Relaxed structures: Fd-3m La2Sn2O7(100) on I4/mmm K2HgO2(001)

1 cell of La2Sn2O7(100) on 4 of K2HgO2(001), with [01-1] along [010]; the film is strained by +1.9% and +1.9% in the plane and −1.5% along its normal. The learned potential PET-MAD placed the film on the substrate, for up to three pairs of terminations. DFT then relaxed up to 6 Å on each side of the interface, with the rest of the substrate held and the rest of the film rigid, and the same atoms of each slab alone.

The interface (12 Hg, 24 K, 14 La, 73 O and 14 Sn atoms), relaxed in r2SCAN+rVV10:
137
Lattice="7.7119 0 0 0 7.7119 0 0 0 53.76" pbc="T T F"
K 1.935 1.931 6.922
K 5.791 1.931 6.922
K 1.935 5.787 6.922
K 5.791 5.787 6.922
O 0.008 0.003 7.343
O 3.864 0.003 7.343
O 0.008 3.859 7.343
O 3.864 3.859 7.343
Hg 0.004 0.003 9.318
Hg 3.86 0.003 9.318
Hg 0.004 3.859 9.318
Hg 3.86 3.859 9.318
O 3.851 3.855 11.289
O 7.707 3.855 11.289
O 3.851 7.711 11.289
O 7.707 7.711 11.289
K 1.928 1.928 11.674
K 5.784 1.928 11.674
K 1.928 5.784 11.674
K 5.784 5.784 11.674
K 0 0 13.913
K 3.856 0 13.913
K 0 3.856 13.913
K 3.856 3.856 13.913
O 1.928 1.928 14.304
O 5.784 1.928 14.304
O 1.928 5.784 14.304
O 5.784 5.784 14.304
Hg 1.928 1.928 16.291
Hg 5.784 1.928 16.291
Hg 1.928 5.784 16.291
Hg 5.784 5.784 16.291
O 1.928 1.928 18.277
O 5.784 1.928 18.277
O 1.928 5.784 18.277
O 5.784 5.784 18.277
K 0 0 18.668
K 3.856 0 18.668
K 0 3.856 18.668
K 3.856 3.856 18.668
K 1.928 1.928 20.907
K 5.784 1.928 20.907
K 1.928 5.784 20.907
K 5.784 5.784 20.907
O 3.863 0.031 21.116
O 0.009 0.005 21.227
O 7.71 3.834 21.25
O 3.846 3.896 21.838
Hg 3.797 7.572 23.066
Hg 7.691 0.028 23.196
Hg 0.131 3.864 23.212
Hg 3.513 3.858 23.782
O 3.72 7.312 24.986
O 7.641 0.001 25.148
O 0.302 3.973 25.158
K 5.86 5.669 25.267
K 2.013 1.46 25.674
O 2.995 3.85 25.73
K 1.778 6.085 26.146
K 5.5 0.765 26.346
O 5.608 3.315 26.285
La 7.636 3.405 27.402
Sn 4.071 3.702 27.468
O 2.558 2.545 28.199
O 3.656 5.479 28.259
O 0.189 5.411 28.443
O 5.407 0.347 28.826
O 5.554 3.489 28.883
O 0.195 1.883 29.292
La 5.865 5.993 29.677
La 1.957 5.751 29.963
Sn 5.936 1.837 30.059
Sn 2.064 1.952 30.085
O 3.952 1.906 30.901
O 1.75 0.241 31.136
O 1.761 3.604 31.185
O 4.011 5.775 31.211
O 6.297 0.288 31.364
O 6.31 3.336 31.42
O 0.165 5.757 31.761
Sn 0.178 3.848 32.607
La 4.138 3.861 32.56
La 4.08 7.646 32.6
Sn 0.176 7.661 32.613
O 0.193 1.9 33.442
O 4.051 1.898 33.908
O 1.778 4.184 33.901
O 6.336 4.175 33.915
O 1.765 7.338 33.913
O 6.324 7.325 33.903
O 4.048 5.754 34.376
La 2.123 1.897 35.227
La 5.978 1.9 35.226
Sn 2.122 5.755 35.226
Sn 5.977 5.755 35.226
O 0.193 5.754 36.075
O 0.194 1.899 36.543
O 2.479 4.172 36.538
O 5.633 4.184 36.55
O 5.621 7.337 36.538
O 2.467 7.324 36.551
O 4.052 1.899 37.01
La 0.195 3.827 37.861
Sn 4.05 3.828 37.861
La 0.194 7.683 37.862
Sn 4.05 7.683 37.861
O 4.049 5.756 38.713
O 2.48 0.319 39.185
O 5.634 0.328 39.172
O 2.469 3.47 39.173
O 5.621 3.482 39.184
O 0.195 5.754 39.179
O 0.192 1.898 39.646
Sn 2.143 1.884 40.473
Sn 5.943 1.88 40.472
La 2.171 5.849 40.546
La 5.921 5.767 40.483
O 4.044 1.889 41.311
O 1.554 0.286 41.598
O 6.245 0.271 41.729
O 1.901 3.463 41.896
O 4.09 5.697 41.907
O 6.246 3.421 41.985
O 0.203 5.635 42.215
Sn 0.258 3.747 43.004
Sn 0.107 7.637 42.976
La 4.026 3.599 43.176
La 4.417 7.501 43.54
O 0.206 1.878 43.784
O 1.776 7.315 44.132
O 6.46 7.122 44.326
O 3.524 1.815 44.604
O 3.754 5.366 44.789
O 1.028 4.148 44.894
Sn 1.96 5.828 45.443
La 1.624 1.485 45.623
O 1.782 7.172 46.823

The strained slab of Fd-3m La2Sn2O7(100) alone (14 La, 49 O and 14 Sn atoms), relaxed in r2SCAN+rVV10:
77
Lattice="7.7119 0 0 0 7.7119 0 0 0 33.6" pbc="T T F"
O 5.452 3.487 6.514
La 7.502 3.332 7.715
Sn 4.119 3.656 7.898
O 2.448 2.721 8.454
O 3.654 5.443 8.56
O 0.116 5.25 8.743
O 5.404 0.465 9.021
O 5.603 3.487 9.208
O 0.176 1.925 9.561
La 5.789 6.117 9.796
La 1.905 5.735 10.174
Sn 2.039 1.968 10.345
Sn 5.932 1.821 10.368
O 3.925 1.914 11.131
O 1.714 0.247 11.369
O 3.992 5.791 11.439
O 1.753 3.605 11.454
O 6.282 0.243 11.61
O 6.29 3.269 11.743
O 0.185 5.751 12.037
La 4.134 3.877 12.807
Sn 0.175 3.85 12.872
Sn 0.17 7.649 12.873
La 4.059 7.629 12.86
O 0.19 1.898 13.7
O 4.048 1.897 14.166
O 1.775 4.183 14.158
O 6.333 4.173 14.172
O 1.762 7.337 14.171
O 6.322 7.324 14.16
O 4.045 5.753 14.633
La 2.12 1.896 15.484
La 5.975 1.899 15.484
Sn 2.119 5.753 15.484
Sn 5.974 5.754 15.484
O 0.19 5.752 16.333
O 0.191 1.897 16.8
O 2.476 4.171 16.795
O 5.63 4.182 16.807
O 2.464 7.322 16.809
O 5.618 7.336 16.795
O 4.049 1.898 17.268
La 0.192 3.825 18.118
Sn 4.047 3.826 18.119
La 0.191 7.682 18.119
Sn 4.048 7.682 18.119
O 4.046 5.754 18.971
O 2.477 0.317 19.443
O 5.631 0.327 19.429
O 2.466 3.468 19.431
O 5.618 3.481 19.442
O 0.192 5.753 19.437
O 0.189 1.897 19.904
Sn 2.141 1.883 20.73
Sn 5.94 1.878 20.73
La 5.918 5.766 20.741
La 2.168 5.848 20.804
O 4.041 1.887 21.569
O 1.551 0.285 21.856
O 6.242 0.27 21.987
O 6.244 3.42 22.243
O 1.898 3.462 22.154
O 4.087 5.696 22.164
O 0.2 5.634 22.473
Sn 0.104 7.635 23.233
Sn 0.255 3.745 23.261
La 4.023 3.598 23.433
La 4.414 7.499 23.798
O 0.203 1.877 24.042
O 1.774 7.314 24.39
O 6.457 7.12 24.584
O 3.521 1.813 24.861
O 3.751 5.364 25.047
O 1.026 4.147 25.151
Sn 1.957 5.827 25.701
La 1.621 1.484 25.881
O 1.779 7.171 27.081

The interface (12 Hg, 24 K, 14 La, 73 O and 14 Sn atoms), relaxed in r2SCAN+rVV10:
137
Lattice="7.7119 0 0 0 7.7119 0 0 0 51.84" pbc="T T F"
K 1.935 1.931 6.708
K 5.791 1.931 6.708
K 1.935 5.787 6.708
K 5.791 5.787 6.708
O 0.008 0.003 7.129
O 3.864 0.003 7.129
O 0.008 3.859 7.129
O 3.864 3.859 7.129
Hg 0.004 0.003 9.104
Hg 3.86 0.003 9.104
Hg 0.004 3.859 9.104
Hg 3.86 3.859 9.104
O 3.851 3.855 11.074
O 7.707 3.855 11.074
O 3.851 7.711 11.074
O 7.707 7.711 11.074
K 1.928 1.928 11.46
K 5.784 1.928 11.46
K 1.928 5.784 11.46
K 5.784 5.784 11.46
K 0 0 13.699
K 3.856 0 13.699
K 0 3.856 13.699
K 3.856 3.856 13.699
O 1.928 1.928 14.09
O 5.784 1.928 14.09
O 1.928 5.784 14.09
O 5.784 5.784 14.09
Hg 1.928 1.928 16.076
Hg 5.784 1.928 16.076
Hg 1.928 5.784 16.076
Hg 5.784 5.784 16.076
O 1.928 1.928 18.063
O 5.784 1.928 18.063
O 1.928 5.784 18.063
O 5.784 5.784 18.063
K 0 0 18.454
K 3.856 0 18.454
K 0 3.856 18.454
K 3.856 3.856 18.454
K 1.928 1.928 20.693
K 5.784 1.928 20.693
K 1.928 5.784 20.693
K 5.784 5.784 20.693
O 0.002 3.85 20.939
O 3.857 7.702 20.984
O 3.857 3.857 21.104
O 0.001 7.661 21.439
Hg 7.7 3.941 22.908
Hg 3.841 0.068 22.962
Hg 3.842 3.876 23.067
Hg 7.699 7.663 23.39
O 7.685 4.015 24.845
O 3.822 0.18 24.902
O 3.827 3.862 25.038
O 7.68 0.084 25.412
K 1.788 2.046 25.415
K 5.885 2.063 25.415
K 1.968 5.786 25.839
K 5.619 5.856 25.84
La 3.836 3.326 27.439
Sn 7.691 0.116 27.471
O 1.728 0.737 27.961
O 5.938 0.727 27.962
O 7.694 5.974 27.979
O 3.838 5.488 28.112
O 1.772 3.513 28.372
O 5.901 3.506 28.372
O 3.835 1.873 29.238
La 1.966 5.616 29.562
La 5.711 5.611 29.559
Sn 1.904 1.935 29.72
Sn 5.766 1.931 29.72
O 7.691 1.792 30.399
O 2.199 0.265 30.922
O 5.471 0.262 30.923
O 7.693 5.707 30.904
O 2.195 3.487 31.046
O 5.477 3.484 31.044
O 3.837 5.724 31.391
La 7.691 7.622 32.246
Sn 3.834 7.656 32.232
Sn 3.837 3.816 32.291
La 7.692 3.857 32.311
O 3.835 1.878 33.113
O 7.692 1.877 33.579
O 2.266 4.154 33.585
O 5.419 4.163 33.571
O 2.254 7.304 33.573
O 5.407 7.317 33.584
O 7.689 5.733 34.046
La 1.907 1.879 34.897
La 5.764 1.876 34.897
Sn 1.906 5.734 34.897
Sn 5.763 5.733 34.897
O 3.835 5.732 35.746
O 3.836 1.877 36.214
O 1.562 4.162 36.221
O 6.12 4.151 36.209
O 1.55 7.316 36.208
O 6.108 7.302 36.222
O 7.694 1.878 36.681
La 3.837 3.805 37.532
Sn 7.691 3.806 37.532
La 3.835 7.662 37.532
Sn 7.692 7.662 37.532
O 7.691 5.734 38.384
O 1.563 0.307 38.842
O 6.11 3.448 38.844
O 6.122 0.297 38.856
O 1.551 3.461 38.855
O 3.836 5.733 38.85
O 3.833 1.877 39.317
Sn 1.889 1.878 40.194
Sn 5.785 1.877 40.153
La 1.865 5.731 40.208
La 5.807 5.734 40.169
O 7.686 1.879 41.054
O 5.434 0.256 41.399
O 5.435 3.5 41.396
O 2.25 0.249 41.451
O 2.253 3.505 41.453
O 7.668 5.734 41.572
O 3.827 5.733 41.962
Sn 3.866 3.8 42.702
Sn 3.863 7.667 42.701
La 7.54 0.003 42.992
La 7.535 3.755 42.996
O 3.796 1.878 43.313
O 5.381 3.895 44.077
O 5.38 7.568 44.075
O 2.425 4.046 44.222
O 2.427 7.43 44.228
O 7.321 1.875 44.306
O 7.69 5.739 44.558
Sn 1.859 5.736 44.953
La 5.247 1.869 45.103

The strained slab of Fd-3m La2Sn2O7(100) alone (14 La, 49 O and 14 Sn atoms), relaxed in r2SCAN+rVV10:
77
Lattice="7.7119 0 0 0 7.7119 0 0 0 32" pbc="T T F"
La 3.836 3.327 7.077
Sn 7.694 0.314 7.746
O 1.851 0.708 7.69
O 5.823 0.701 7.693
O 3.838 5.358 7.924
O 7.696 6.109 7.961
O 1.793 3.487 8.154
O 5.881 3.483 8.151
O 3.837 1.967 8.918
La 1.96 5.563 9.26
La 5.719 5.56 9.258
Sn 1.971 1.918 9.469
Sn 5.703 1.916 9.468
O 7.694 1.352 9.69
O 2.233 0.286 10.711
O 5.44 0.285 10.712
O 7.694 5.692 10.74
O 2.13 3.398 10.866
O 5.547 3.396 10.863
O 3.838 5.677 11.178
Sn 3.836 7.63 12.017
La 7.692 7.602 12.002
Sn 3.84 3.79 12.069
La 7.695 3.917 12.168
O 3.837 1.873 12.897
O 7.694 1.871 13.364
O 2.268 4.148 13.37
O 5.421 4.157 13.356
O 2.256 7.298 13.358
O 5.409 7.311 13.369
O 7.691 5.727 13.831
La 1.909 1.873 14.682
La 5.766 1.87 14.682
Sn 1.908 5.728 14.682
Sn 5.765 5.727 14.681
O 3.837 5.727 15.531
O 3.837 1.872 15.998
O 6.122 4.145 15.993
O 1.564 4.157 16.005
O 1.552 7.31 15.993
O 6.11 7.296 16.006
O 7.695 1.872 16.466
La 3.839 3.8 17.316
Sn 7.693 3.801 17.317
La 3.837 7.656 17.317
Sn 7.694 7.656 17.317
O 7.693 5.729 18.168
O 1.565 0.301 18.627
O 6.123 0.292 18.641
O 6.112 3.442 18.629
O 1.553 3.455 18.64
O 3.838 5.727 18.635
O 3.835 1.871 19.102
Sn 5.787 1.871 19.938
Sn 1.891 1.873 19.979
La 1.867 5.725 19.993
La 5.809 5.728 19.953
O 7.688 1.874 20.838
O 2.252 0.243 21.236
O 5.436 0.251 21.184
O 2.255 3.499 21.237
O 5.437 3.494 21.18
O 7.67 5.728 21.357
O 3.829 5.728 21.746
Sn 3.868 3.794 22.486
Sn 3.865 7.661 22.485
La 7.537 3.749 22.781
La 7.542 7.71 22.776
O 3.797 1.872 23.098
O 5.383 3.889 23.861
O 5.382 7.563 23.86
O 2.427 4.041 24.006
O 2.429 7.424 24.013
O 7.323 1.87 24.09
O 7.692 5.733 24.343
Sn 1.861 5.731 24.737
La 5.249 1.863 24.888

The interface (12 Hg, 24 K, 14 La, 73 O and 14 Sn atoms), relaxed in r2SCAN+rVV10:
137
Lattice="7.7119 0 0 0 7.7119 0 0 0 56" pbc="T T F"
K 1.935 1.931 7.424
K 5.791 1.931 7.424
K 1.935 5.787 7.424
K 5.791 5.787 7.424
O 0.008 0.003 7.845
O 3.864 0.003 7.845
O 0.008 3.859 7.845
O 3.864 3.859 7.845
Hg 0.004 0.003 9.819
Hg 3.86 0.003 9.819
Hg 0.004 3.859 9.819
Hg 3.86 3.859 9.819
O 3.851 3.855 11.79
O 7.707 3.855 11.79
O 3.851 7.711 11.79
O 7.707 7.711 11.79
K 1.928 1.928 12.175
K 5.784 1.928 12.175
K 1.928 5.784 12.175
K 5.784 5.784 12.175
K 0 0 14.415
K 3.856 0 14.415
K 0 3.856 14.415
K 3.856 3.856 14.415
O 1.928 1.928 14.806
O 5.784 1.928 14.806
O 1.928 5.784 14.806
O 5.784 5.784 14.806
Hg 1.928 1.928 16.792
Hg 5.784 1.928 16.792
Hg 1.928 5.784 16.792
Hg 5.784 5.784 16.792
O 1.928 1.928 18.778
O 5.784 1.928 18.778
O 1.928 5.784 18.778
O 5.784 5.784 18.778
K 0 0 19.169
K 3.856 0 19.169
K 0 3.856 19.169
K 3.856 3.856 19.169
K 1.928 1.928 21.409
K 5.784 1.928 21.409
K 1.928 5.784 21.409
K 5.784 5.784 21.409
O 3.857 3.858 21.587
O 0 0.001 21.809
O 3.856 7.702 21.758
O 0 3.86 22.267
Hg 3.851 3.881 23.546
Hg 3.851 7.689 23.728
Hg 7.707 0.025 23.79
Hg 7.707 3.819 24.229
O 3.844 3.891 25.477
O 3.847 7.698 25.689
O 7.702 0.053 25.756
K 2.105 1.935 26.107
K 5.589 1.936 26.105
K 2.038 5.798 26.241
K 5.654 5.797 26.243
O 7.702 3.75 26.25
O 2.231 3.886 28.07
O 5.46 3.881 28.07
La 7.703 3.483 28.629
Sn 3.846 3.796 29.171
O 7.701 5.15 30.307
O 3.845 5.508 30.26
O 2.381 3.004 30.499
O 5.309 3.009 30.504
O 7.701 1.611 31.002
La 1.875 5.312 31.576
La 5.816 5.313 31.576
Sn 1.835 1.71 31.878
Sn 5.855 1.712 31.879
O 3.845 1.489 32.588
O 1.571 7.703 32.933
O 6.118 7.705 32.933
O 1.567 3.248 33.129
O 6.124 3.249 33.132
O 3.845 5.44 33.061
O 7.702 5.483 33.541
La 3.845 7.364 34.308
Sn 7.7 7.378 34.343
La 3.846 3.598 34.395
Sn 7.703 3.602 34.419
O 7.701 1.624 35.211
O 3.846 1.623 35.678
O 1.573 3.908 35.67
O 6.131 3.899 35.684
O 6.12 7.05 35.672
O 1.56 7.062 35.682
O 3.843 5.478 36.145
La 1.918 1.621 36.996
La 5.773 1.624 36.995
Sn 1.917 5.479 36.995
Sn 5.772 5.479 36.995
O 7.701 5.478 37.845
O 7.701 1.623 38.312
O 2.274 3.896 38.307
O 5.428 3.908 38.319
O 2.262 7.048 38.32
O 5.416 7.061 38.307
O 3.847 1.623 38.779
Sn 3.845 3.552 39.63
La 7.703 3.551 39.63
Sn 3.846 7.407 39.63
La 7.701 7.407 39.631
O 3.845 5.48 40.482
O 5.429 0.052 40.941
O 2.264 3.194 40.943
O 7.702 5.479 40.949
O 2.276 0.043 40.955
O 5.416 3.206 40.953
O 7.699 1.622 41.416
Sn 1.97 1.623 42.216
La 1.958 5.479 42.237
Sn 5.742 1.624 42.289
La 5.729 5.478 42.31
O 3.852 1.622 43.081
O 1.618 0.037 43.498
O 1.617 3.211 43.493
O 3.812 5.48 43.573
O 6.067 0.044 43.711
O 6.066 3.203 43.714
O 7.578 5.479 44.024
Sn 0.075 3.483 44.747
Sn 0.074 7.476 44.748
La 3.67 3.546 45.074
La 3.669 7.417 45.07
O 7.697 1.624 45.659
O 1.381 4.02 46.12
O 1.374 6.938 46.126
O 3.419 1.623 46.245
O 3.813 5.481 46.422
Sn 2.132 5.481 47.603
La 1.698 1.624 47.72
O 2.123 3.759 48.57
O 2.127 7.2 48.576

The strained slab of Fd-3m La2Sn2O7(100) alone (14 La, 49 O and 14 Sn atoms), relaxed in r2SCAN+rVV10:
77
Lattice="7.7119 0 0 0 7.7119 0 0 0 33.6" pbc="T T F"
O 2.124 3.792 6.546
O 5.564 3.789 6.546
La 7.701 3.313 7.391
Sn 3.844 3.773 7.508
O 3.844 5.434 8.702
O 7.701 5.049 8.867
O 2.379 2.991 8.97
O 5.312 2.995 8.973
O 7.701 1.64 9.488
La 1.91 5.303 10.048
La 5.78 5.303 10.047
Sn 1.854 1.718 10.37
Sn 5.837 1.72 10.371
O 3.846 1.503 11.099
O 1.571 0 11.412
O 6.12 0.002 11.412
O 3.845 5.45 11.542
O 1.573 3.255 11.618
O 6.118 3.257 11.622
O 7.703 5.492 12.034
La 3.845 7.372 12.802
Sn 7.7 7.384 12.826
La 3.846 3.607 12.891
Sn 7.703 3.614 12.902
O 7.701 1.633 13.699
O 3.846 1.632 14.165
O 1.573 3.917 14.157
O 6.132 3.908 14.171
O 1.561 7.071 14.17
O 6.12 7.059 14.159
O 3.844 5.487 14.632
La 1.919 1.631 15.483
La 5.773 1.634 15.483
Sn 1.917 5.488 15.483
Sn 5.773 5.488 15.483
O 7.701 5.487 16.332
O 7.702 1.632 16.799
O 2.275 3.906 16.794
O 5.429 3.917 16.806
O 2.263 7.057 16.808
O 5.417 7.07 16.794
O 3.848 1.633 17.267
Sn 3.845 3.561 18.118
La 7.703 3.56 18.117
Sn 3.846 7.416 18.118
La 7.701 7.417 18.118
O 3.845 5.489 18.97
O 2.276 0.052 19.442
O 5.429 0.061 19.428
O 2.264 3.203 19.43
O 5.417 3.215 19.441
O 7.702 5.488 19.436
O 7.7 1.632 19.903
Sn 1.97 1.632 20.703
La 1.959 5.488 20.724
Sn 5.742 1.634 20.776
La 5.73 5.487 20.797
O 3.852 1.631 21.568
O 1.619 0.046 21.985
O 1.618 3.22 21.981
O 3.812 5.489 22.06
O 6.067 0.053 22.199
O 6.066 3.212 22.202
O 7.578 5.488 22.511
Sn 0.075 3.492 23.234
Sn 0.074 7.485 23.236
La 3.67 3.556 23.561
La 3.669 7.426 23.557
O 7.698 1.633 24.146
O 1.381 4.029 24.607
O 1.374 6.947 24.613
O 3.419 1.632 24.732
O 3.814 5.491 24.91
Sn 2.132 5.49 26.09
La 1.698 1.633 26.208
O 2.123 3.768 27.058
O 2.127 7.209 27.064
